Relaxed structures: P63/mmc Ti3Al(0001) on Pnma LaYO3(110)

2 cells of Ti3Al(0001) on 1 of LaYO3(110), with [11-20] along [001]; the film is strained by +5.0% and +2.2% in the plane and −2.0% along its normal. The learned potential PET-MAD placed the film on the substrate, for up to three pairs of terminations. DFT then relaxed up to 6 Å on each side of the interface, with the rest of the substrate held and the rest of the film rigid, and the same atoms of each slab alone.

The strained slab of P63/mmc Ti3Al(0001) alone (10 Al and 30 Ti atoms), relaxed in r2SCAN+rVV10:
40
Lattice="5.8676 0 0 0 10.437 0 0 0 22.4" pbc="T T F"
Al 4.326 0.564 6.635
Al 1.392 5.782 6.635
Ti 1.392 0.732 6.801
Ti 0.019 3.128 6.79
Ti 2.765 3.128 6.79
Ti 4.326 5.95 6.801
Ti 2.953 8.347 6.79
Ti 5.699 8.346 6.79
Ti 4.326 2.239 8.884
Ti 2.851 4.911 8.888
Ti 5.801 4.911 8.887
Ti 1.392 7.458 8.884
Ti 2.867 10.129 8.887
Ti 5.785 10.129 8.888
Al 1.392 2.32 8.998
Al 4.326 7.539 8.998
Al 4.325 0.58 11.199
Ti 1.394 0.653 11.198
Ti 2.835 3.193 11.199
Ti 5.819 3.195 11.199
Al 1.391 5.798 11.199
Ti 4.328 5.871 11.198
Ti 2.885 8.413 11.199
Ti 5.769 8.411 11.199
Al 1.392 2.318 13.427
Al 4.326 7.536 13.427
Ti 4.323 2.244 13.493
Ti 2.843 4.91 13.502
Ti 5.803 4.91 13.5
Ti 1.389 7.462 13.493
Ti 2.869 10.129 13.5
Ti 5.777 10.129 13.502
Ti 1.389 0.722 15.653
Ti 0.018 3.135 15.658
Ti 2.758 3.134 15.663
Ti 4.323 5.941 15.653
Ti 2.952 8.353 15.658
Ti 5.692 8.352 15.663
Al 4.321 0.58 15.768
Al 1.387 5.798 15.768
